Relaxed structures: P42/mnm Bi2MgO6(101) on P42/mnm TiO2(101)

1 cell of Bi2MgO6(101) on 2 of TiO2(101), with [010] along [010]; the film is strained by +0.2% and −4.9% in the plane and +2.9% along its normal. The learned potential PET-MAD placed the film on the substrate, for up to three pairs of terminations. DFT then relaxed up to 6 Å on each side of the interface, with the rest of the substrate held and the rest of the film rigid, and the same atoms of each slab alone.

The interface (24 Bi, 12 Mg, 136 O and 32 Ti atoms), relaxed in r2SCAN+rVV10:
204
Lattice="4.5875 0 0 0 10.9163 0 0 0 60.48" pbc="T T F"
O 0.961 1.795 7.017
O 1.33 4.523 7.018
O 0.961 7.253 7.017
O 1.33 9.981 7.018
Ti 0.228 0.342 7.822
Ti 2.066 3.07 7.822
Ti 0.228 5.8 7.822
Ti 2.066 8.528 7.822
O 3.197 1.435 8.461
O 3.683 4.165 8.463
O 3.197 6.893 8.461
O 3.683 9.623 8.463
O 0.923 0.213 9.494
O 1.37 2.943 9.494
O 0.923 5.671 9.494
O 1.37 8.401 9.494
Ti 2.401 1.361 10.174
Ti 4.48 4.089 10.172
Ti 2.401 6.819 10.174
Ti 4.48 9.547 10.172
O 3.674 2.569 10.963
O 3.206 5.298 10.963
O 3.674 8.027 10.963
O 3.206 10.756 10.963
O 1.404 1.347 11.932
O 0.891 4.076 11.933
O 1.404 6.805 11.932
O 0.891 9.534 11.933
Ti 0 2.554 12.7
Ti 2.294 5.283 12.7
Ti 0 8.012 12.7
Ti 2.294 10.741 12.7
O 3.689 0.998 13.456
O 3.192 3.727 13.456
O 3.689 6.456 13.456
O 3.192 9.185 13.456
O 0.898 2.507 14.429
O 1.396 5.237 14.429
O 0.898 7.966 14.429
O 1.396 10.695 14.429
Ti 0 0.952 15.185
Ti 2.294 3.681 15.185
Ti 0 6.41 15.185
Ti 2.294 9.139 15.185
O 3.192 2.125 15.942
O 3.689 4.854 15.942
O 3.192 7.583 15.942
O 3.689 10.312 15.942
O 0.898 0.905 16.915
O 1.396 3.634 16.915
O 0.898 6.363 16.915
O 1.396 9.092 16.915
Ti 2.294 2.078 17.671
Ti 0 4.807 17.671
Ti 2.294 7.536 17.671
Ti 0 10.265 17.671
O 3.192 0.522 18.427
O 3.689 3.251 18.427
O 3.192 5.98 18.427
O 3.689 8.71 18.427
O 1.396 2.032 19.401
O 0.898 4.761 19.401
O 1.396 7.49 19.401
O 0.898 10.219 19.401
Ti 2.294 0.476 20.157
Ti 0 3.205 20.157
Ti 2.294 5.934 20.157
Ti 0 8.663 20.157
O 3.706 1.659 20.92
O 3.21 4.393 20.914
O 3.702 7.13 20.946
O 3.207 9.838 20.912
O 1.432 0.43 21.883
O 0.939 3.157 21.866
O 1.395 5.888 21.869
O 0.944 8.617 21.894
Ti 4.574 1.717 22.622
Ti 2.26 9.785 22.642
Ti 2.245 4.383 22.674
Ti 0.006 7.137 22.689
O 3.736 0.038 23.308
O 3.266 2.844 23.394
O 3.676 5.527 23.402
O 3.309 8.32 23.444
O 0.94 1.507 24.336
O 1.026 6.956 24.337
O 1.371 4.297 24.359
O 1.468 9.781 24.436
Ti 4.535 10.875 24.919
Ti 2.242 2.652 25.147
Ti 4.413 5.383 25.094
Ti 2.286 8.026 25.201
O 3.333 1.235 25.651
O 3.494 6.782 25.746
O 3.56 4.072 26.099
O 3.777 9.725 26.309
O 1.381 2.745 26.758
O 1.581 8.259 26.826
Mg 2.863 0.353 27.317
O 1.055 0.079 27.895
O 1.536 5.546 27.986
Bi 2.558 3.765 28.096
Bi 0.209 9.005 28.095
O 3.453 1.903 28.345
O 3.953 7.195 28.317
O 3.649 10.293 29.382
Bi 0.312 1.167 29.608
O 1.24 3.009 29.601
O 3.542 4.745 29.65
Bi 2.461 6.596 29.58
O 1.532 8.488 29.621
O 1.578 0.354 31.008
O 1.196 5.843 31.038
Mg 0.232 4.021 31.084
Mg 2.552 9.47 31.081
O 3.917 2.153 31.192
O 3.458 7.642 31.155
O 1.555 3.332 32.488
O 1.205 8.801 32.49
Bi 2.521 1.474 32.558
O 3.894 5.058 32.625
Bi 0.234 6.93 32.559
O 3.448 10.517 32.628
O 1.155 0.795 33.98
Bi 2.53 4.38 34.048
O 1.602 6.253 33.98
Bi 0.229 9.837 34.046
O 3.485 2.514 34.14
O 3.858 7.972 34.14
O 1.131 3.716 35.435
O 1.621 9.17 35.439
Mg 0.23 1.854 35.529
Mg 2.526 7.314 35.53
O 3.427 5.457 35.619
O 3.918 10.912 35.62
O 1.562 1.196 36.918
O 1.192 6.654 36.916
Bi 0.234 4.787 37.01
Bi 2.521 10.246 37.01
O 3.894 2.915 37.076
O 3.448 8.373 37.079
O 1.602 4.11 38.431
O 1.155 9.568 38.431
Bi 2.53 2.237 38.499
Bi 0.229 7.694 38.497
O 3.485 0.371 38.591
O 3.858 5.829 38.591
O 1.131 1.572 39.886
O 1.621 7.026 39.89
Mg 2.526 5.17 39.981
Mg 0.23 10.627 39.98
O 3.427 3.314 40.07
O 3.918 8.769 40.071
O 1.192 4.51 41.367
O 1.562 9.969 41.37
O 3.894 0.772 41.527
Bi 0.234 2.643 41.461
O 3.448 6.23 41.53
Bi 2.521 8.103 41.461
O 1.602 1.966 42.882
Bi 0.229 5.55 42.949
O 1.155 7.425 42.882
Bi 2.53 0.093 42.95
O 3.858 3.685 43.042
O 3.485 9.144 43.042
O 1.621 4.883 44.341
O 1.131 10.345 44.337
Mg 2.526 3.027 44.432
Mg 0.23 8.484 44.432
O 3.427 1.171 44.522
O 3.918 6.625 44.522
O 1.192 2.367 45.819
O 1.562 7.825 45.821
Bi 0.234 0.5 45.912
Bi 2.521 5.96 45.912
O 3.448 4.087 45.982
O 3.894 9.545 45.978
O 1.155 5.281 47.333
O 1.602 10.739 47.333
Bi 0.229 3.407 47.4
Bi 2.53 8.866 47.402
O 3.858 1.542 47.493
O 3.485 7 47.493
O 1.597 2.675 48.78
Mg 2.53 0.834 48.887
O 3.864 4.515 48.884
Mg 0.213 6.342 48.876
O 1.153 8.174 48.864
O 3.466 9.91 49.002
O 1.515 5.564 50.205
O 3.568 1.911 50.305
Bi 2.569 3.748 50.273
O 1.282 0.172 50.407
Bi 0.229 9.217 50.47
O 3.934 7.294 50.634
O 1.366 2.978 51.745
Bi 0.148 1.227 51.846
O 3.543 4.806 51.813
Bi 2.312 6.588 51.811
O 1.672 8.534 51.837
O 3.897 10.263 52.057
Mg 0.338 4.106 53.01
O 1.3 5.795 53.342
O 4.171 2.27 53.453

The strained slab of P42/mnm Bi2MgO6(101) alone (24 Bi, 12 Mg and 72 O atoms), relaxed in r2SCAN+rVV10:
108
Lattice="4.5875 0 0 0 10.9163 0 0 0 40.32" pbc="T T F"
O 1.889 2.62 6.689
O 3.612 9.993 6.809
Mg 2.651 0.776 7.127
O 1.599 5.536 8.1
O 1.265 0.073 8.331
Bi 2.445 3.659 8.292
O 3.968 7.277 8.312
Bi 0.031 9.213 8.341
O 3.671 1.913 8.404
O 1.648 8.503 9.518
O 3.584 4.711 9.731
Bi 2.536 6.58 9.671
O 1.297 2.972 9.847
Bi 0.288 1.143 9.862
O 3.823 10.239 9.943
O 1.187 5.896 11.146
O 1.576 0.374 11.259
Mg 0.248 4.055 11.253
O 3.46 7.632 11.28
Mg 2.512 9.46 11.259
O 3.901 2.212 11.37
O 1.201 8.795 12.647
Bi 2.531 1.481 12.736
O 1.558 3.351 12.675
Bi 0.243 6.937 12.737
O 3.903 5.065 12.803
O 3.457 10.524 12.806
O 1.164 0.802 14.158
Bi 2.539 4.387 14.226
O 1.611 6.26 14.158
Bi 0.238 9.844 14.224
O 3.494 2.521 14.318
O 3.868 7.979 14.318
O 1.14 3.723 15.613
O 1.631 9.177 15.617
Mg 0.24 1.861 15.707
Mg 2.535 7.321 15.708
O 3.928 0.003 15.798
O 3.437 5.464 15.797
O 1.572 1.202 17.096
O 1.201 6.661 17.094
Bi 0.243 4.793 17.188
Bi 2.531 10.254 17.188
O 3.903 2.922 17.254
O 3.457 8.38 17.257
O 1.611 4.117 18.609
O 1.164 9.575 18.609
Bi 2.539 2.244 18.677
Bi 0.238 7.701 18.675
O 3.494 0.378 18.769
O 3.868 5.836 18.769
O 1.14 1.579 20.064
O 1.631 7.033 20.068
O 3.437 3.321 20.248
Mg 2.535 5.177 20.159
O 3.928 8.776 20.249
Mg 0.24 10.634 20.159
O 1.201 4.517 21.546
O 1.572 9.976 21.548
Bi 0.243 2.65 21.639
Bi 2.531 8.11 21.639
O 3.903 0.779 21.705
O 3.457 6.237 21.709
Bi 2.539 0.1 23.129
O 1.611 1.973 23.06
Bi 0.238 5.557 23.127
O 1.164 7.432 23.06
O 3.868 3.692 23.22
O 3.494 9.151 23.22
O 1.631 4.89 24.52
O 1.14 10.352 24.515
Mg 2.535 3.034 24.61
Mg 0.24 8.491 24.61
O 3.437 1.178 24.7
O 3.928 6.633 24.7
O 1.201 2.374 25.997
O 1.572 7.832 25.999
Bi 0.243 0.507 26.09
Bi 2.531 5.967 26.09
O 3.457 4.093 26.16
O 3.903 9.552 26.156
O 1.164 5.288 27.511
O 1.611 10.746 27.512
Bi 0.238 3.414 27.578
Bi 2.539 8.873 27.58
O 3.868 1.549 27.671
O 3.494 7.007 27.671
O 1.606 2.682 28.958
O 1.162 8.181 29.042
Mg 2.54 0.841 29.065
O 3.873 4.522 29.062
Mg 0.223 6.349 29.054
O 3.476 9.917 29.18
O 1.524 5.571 30.383
O 3.577 1.919 30.483
Bi 2.579 3.755 30.451
O 1.291 0.179 30.585
Bi 0.238 9.224 30.648
O 3.943 7.301 30.812
O 1.375 2.985 31.923
Bi 0.157 1.234 32.024
O 3.553 4.813 31.991
Bi 2.321 6.595 31.989
O 1.681 8.541 32.015
O 3.906 10.27 32.235
Mg 0.347 4.113 33.188
O 1.309 5.802 33.52
O 4.181 2.277 33.631

The interface (24 Bi, 12 Mg, 136 O and 32 Ti atoms), relaxed in r2SCAN+rVV10:
204
Lattice="4.5875 0 0 0 10.9163 0 0 0 60.48" pbc="T T F"
O 0.961 1.795 7.34
O 1.33 4.523 7.341
O 0.961 7.253 7.34
O 1.33 9.981 7.341
Ti 0.228 0.342 8.145
Ti 2.066 3.07 8.145
Ti 0.228 5.8 8.145
Ti 2.066 8.528 8.145
O 3.197 1.435 8.784
O 3.683 4.165 8.786
O 3.197 6.893 8.784
O 3.683 9.623 8.786
O 0.923 0.213 9.817
O 1.37 2.943 9.818
O 0.923 5.671 9.817
O 1.37 8.401 9.818
Ti 2.401 1.361 10.497
Ti 4.48 4.089 10.495
Ti 2.401 6.819 10.497
Ti 4.48 9.547 10.495
O 3.674 2.569 11.286
O 3.206 5.298 11.287
O 3.674 8.027 11.286
O 3.206 10.756 11.287
O 1.404 1.347 12.255
O 0.891 4.076 12.257
O 1.404 6.805 12.255
O 0.891 9.534 12.257
Ti 0 2.554 13.023
Ti 2.294 5.283 13.023
Ti 0 8.012 13.023
Ti 2.294 10.741 13.023
O 3.689 0.998 13.779
O 3.192 3.727 13.779
O 3.689 6.456 13.779
O 3.192 9.185 13.779
O 0.898 2.507 14.753
O 1.396 5.237 14.753
O 0.898 7.966 14.753
O 1.396 10.695 14.753
Ti 0 0.952 15.509
Ti 2.294 3.681 15.509
Ti 0 6.41 15.509
Ti 2.294 9.139 15.509
O 3.192 2.125 16.265
O 3.689 4.854 16.265
O 3.192 7.583 16.265
O 3.689 10.312 16.265
O 0.898 0.905 17.238
O 1.396 3.634 17.238
O 0.898 6.363 17.238
O 1.396 9.092 17.238
Ti 2.294 2.078 17.994
Ti 0 4.807 17.994
Ti 2.294 7.536 17.994
Ti 0 10.265 17.994
O 3.192 0.522 18.751
O 3.689 3.251 18.751
O 3.192 5.98 18.751
O 3.689 8.71 18.751
O 1.396 2.032 19.724
O 0.898 4.761 19.724
O 1.396 7.49 19.724
O 0.898 10.219 19.724
Ti 2.294 0.476 20.48
Ti 0 3.205 20.48
Ti 2.294 5.934 20.48
Ti 0 8.663 20.48
O 3.699 1.629 21.206
O 3.181 4.379 21.207
O 3.693 7.101 21.221
O 3.162 9.815 21.241
O 1.393 0.431 22.226
O 0.858 3.171 22.233
O 1.414 5.907 22.207
O 0.841 8.63 22.233
Ti 2.262 4.368 22.898
Ti 2.252 9.752 22.918
Ti 4.475 7.047 23.01
Ti 0.079 1.588 23.053
O 3.107 2.686 23.569
O 3.773 5.407 23.665
O 3.085 8.184 23.682
O 3.675 10.898 23.727
O 1.545 4.328 24.687
O 0.807 7.054 24.703
O 1.423 9.832 24.745
O 0.745 1.579 24.805
Ti 2.495 2.727 25.306
Ti 2.071 8.208 25.428
Ti 0.047 5.242 25.456
Ti 4.337 10.68 25.463
O 3.924 3.683 25.881
O 3.066 6.432 25.888
O 3.863 9.073 26.036
O 2.909 1.071 26.234
O 1.843 3.332 27.244
O 1.919 8.288 27.328
O 0.391 5.631 27.424
O 0.337 10.759 27.504
Bi 3.59 7.105 27.742
Bi 1.421 1.471 27.801
Mg 1.276 4.494 28.93
O 2.699 0.797 29.217
O 0.346 2.649 29.215
O 2.443 6.198 29.214
O 4.511 8.202 29.226
Mg 3.784 10.037 29.16
O 2.631 3.769 30.513
O 2.325 9.243 30.463
O 0.371 5.534 30.593
Bi 1.365 7.372 30.582
O 0.072 0.099 30.682
Bi 3.674 1.959 30.687
O 2.336 1.217 32.081
Bi 3.622 4.849 32.067
O 2.676 6.707 32.065
O 0.39 8.41 32.142
Bi 1.394 10.259 32.093
O 0.045 3.002 32.211
O 2.273 4.122 33.476
O 2.763 9.576 33.48
Mg 1.372 2.26 33.57
Mg 3.668 7.72 33.571
O 0.473 0.402 33.661
O 4.57 5.864 33.66
O 2.705 1.602 34.96
O 2.334 7.06 34.958
O 0.449 3.321 35.117
Bi 1.376 5.193 35.051
O 0.003 8.779 35.12
Bi 3.663 10.653 35.051
Bi 3.672 2.643 36.54
O 2.744 4.516 36.472
Bi 1.371 8.1 36.539
O 2.297 9.974 36.472
O 0.04 0.777 36.632
O 0.413 6.235 36.632
O 2.273 1.979 37.927
O 2.763 7.432 37.931
Mg 1.372 0.117 38.022
Mg 3.668 5.577 38.022
O 4.57 3.72 38.112
O 0.473 9.175 38.112
O 2.334 4.917 39.409
O 2.705 10.375 39.411
Bi 1.376 3.049 39.502
Bi 3.663 8.509 39.502
O 0.449 1.178 39.568
O 0.003 6.636 39.572
O 2.744 2.373 40.923
O 2.297 7.831 40.923
Bi 3.672 0.499 40.992
Bi 1.371 5.956 40.99
O 0.413 4.092 41.083
O 0.04 9.55 41.083
O 2.763 5.289 42.383
O 2.273 10.752 42.378
Mg 3.668 3.433 42.474
Mg 1.372 8.89 42.473
O 4.57 1.577 42.563
O 0.473 7.032 42.563
O 2.334 2.773 43.86
O 2.705 8.231 43.862
Bi 1.376 0.906 43.953
O 0.003 4.493 44.023
Bi 3.663 6.366 43.953
O 0.449 9.951 44.02
O 2.744 0.229 45.375
Bi 1.371 3.813 45.441
O 2.297 5.688 45.375
Bi 3.672 9.272 45.443
O 0.413 1.948 45.535
O 0.04 7.407 45.534
O 2.763 3.146 46.834
O 2.273 8.608 46.829
Mg 3.668 1.29 46.925
Mg 1.372 6.747 46.924
O 0.473 4.888 47.015
O 4.57 10.35 47.014
O 2.339 0.599 48.316
O 2.702 6.058 48.316
O 0.034 2.337 48.418
Bi 3.672 4.201 48.41
O 0.415 7.797 48.414
Bi 1.369 9.658 48.412
Bi 1.338 1.628 49.848
Bi 3.705 7.087 49.849
O 2.366 3.459 49.895
O 2.673 8.917 49.897
O 0.121 5.239 49.953
O 0.33 10.698 49.953
O 2.589 0.807 51.281
O 2.446 6.268 51.276
O 0.345 2.743 51.352
O 0.109 8.204 51.353
Mg 1.4 4.504 51.479
Mg 3.637 9.962 51.482
Bi 3.579 1.95 52.683
Bi 1.46 7.408 52.683
O 4.462 0.253 53.111
O 2.504 3.529 53.078
O 0.571 5.712 53.105
O 2.54 8.981 53.085

The strained slab of P42/mnm Bi2MgO6(101) alone (24 Bi, 12 Mg and 72 O atoms), relaxed in r2SCAN+rVV10:
108
Lattice="4.5875 0 0 0 10.9163 0 0 0 40.32" pbc="T T F"
O 2.139 3.269 7.293
O 0.21 5.428 7.336
O 2.881 8.727 7.294
O 0.223 10.886 7.337
Bi 1.26 1.573 7.724
Bi 3.76 7.031 7.723
Mg 1.327 4.482 8.908
Mg 3.694 9.94 8.909
O 2.638 0.787 9.039
O 2.382 6.245 9.038
O 0.288 2.708 9.14
O 0.145 8.166 9.14
O 0.06 0.063 10.519
O 2.609 3.744 10.455
O 0.374 5.521 10.519
O 2.412 9.202 10.454
Bi 3.611 1.893 10.557
Bi 1.409 7.351 10.557
O 2.315 1.181 11.991
Bi 3.654 4.777 11.991
O 2.706 6.64 11.99
Bi 1.367 10.234 11.99
O 0.028 2.918 12.096
O 0.404 8.377 12.095
O 2.263 4.09 13.389
O 2.753 9.544 13.393
Mg 1.363 2.229 13.483
Mg 3.658 7.688 13.484
O 0.463 0.371 13.574
O 4.56 5.832 13.573
O 2.695 1.57 14.873
O 2.324 7.028 14.87
O 0.439 3.29 15.03
Bi 1.366 5.161 14.964
O 4.58 8.748 15.033
Bi 3.654 10.621 14.964
O 2.734 4.484 16.385
O 2.287 9.943 16.385
O 0.03 0.746 16.545
Bi 3.662 2.611 16.453
O 0.403 6.204 16.545
Bi 1.361 8.068 16.451
O 2.263 1.947 17.84
O 2.753 7.401 17.844
Mg 1.363 0.086 17.934
Mg 3.658 5.545 17.935
O 4.56 3.689 18.024
O 0.463 9.143 18.025
O 2.324 4.885 19.322
O 2.695 10.343 19.324
Bi 1.366 3.018 19.415
Bi 3.654 8.478 19.415
O 0.439 1.146 19.481
O 4.58 6.605 19.485
O 2.734 2.341 20.836
O 2.287 7.799 20.836
Bi 3.662 0.468 20.905
Bi 1.361 5.925 20.903
O 0.403 4.06 20.996
O 0.03 9.518 20.996
O 2.753 5.258 22.296
O 2.263 10.72 22.291
Mg 3.658 3.402 22.387
Mg 1.363 8.858 22.386
O 4.56 1.545 22.476
O 0.463 7 22.476
O 2.324 2.742 23.773
O 2.695 8.2 23.775
Bi 1.366 0.875 23.866
O 4.58 4.461 23.936
Bi 3.654 6.335 23.866
O 0.439 9.919 23.933
O 2.734 0.198 25.288
O 2.287 5.656 25.288
O 0.403 1.917 25.448
Bi 1.361 3.782 25.354
O 0.03 7.375 25.447
Bi 3.662 9.241 25.356
O 2.753 3.114 26.747
O 2.263 8.577 26.742
Mg 3.658 1.258 26.838
Mg 1.363 6.715 26.837
O 0.463 4.857 26.928
O 4.56 10.318 26.927
O 2.329 0.567 28.229
O 2.692 6.026 28.229
O 0.025 2.306 28.331
Bi 3.662 4.169 28.323
O 0.406 7.766 28.327
Bi 1.359 9.626 28.325
Bi 1.328 1.596 29.761
O 2.357 3.427 29.808
Bi 3.695 7.055 29.762
O 2.663 8.885 29.81
O 0.112 5.207 29.866
O 0.32 10.666 29.866
O 2.579 0.775 31.194
O 2.436 6.236 31.189
O 0.335 2.712 31.265
O 0.099 8.172 31.266
Mg 1.39 4.473 31.392
Mg 3.627 9.931 31.395
Bi 3.569 1.919 32.596
Bi 1.451 7.377 32.596
O 4.452 0.222 33.023
O 2.494 3.498 32.992
O 0.561 5.681 33.018
O 2.53 8.949 32.998
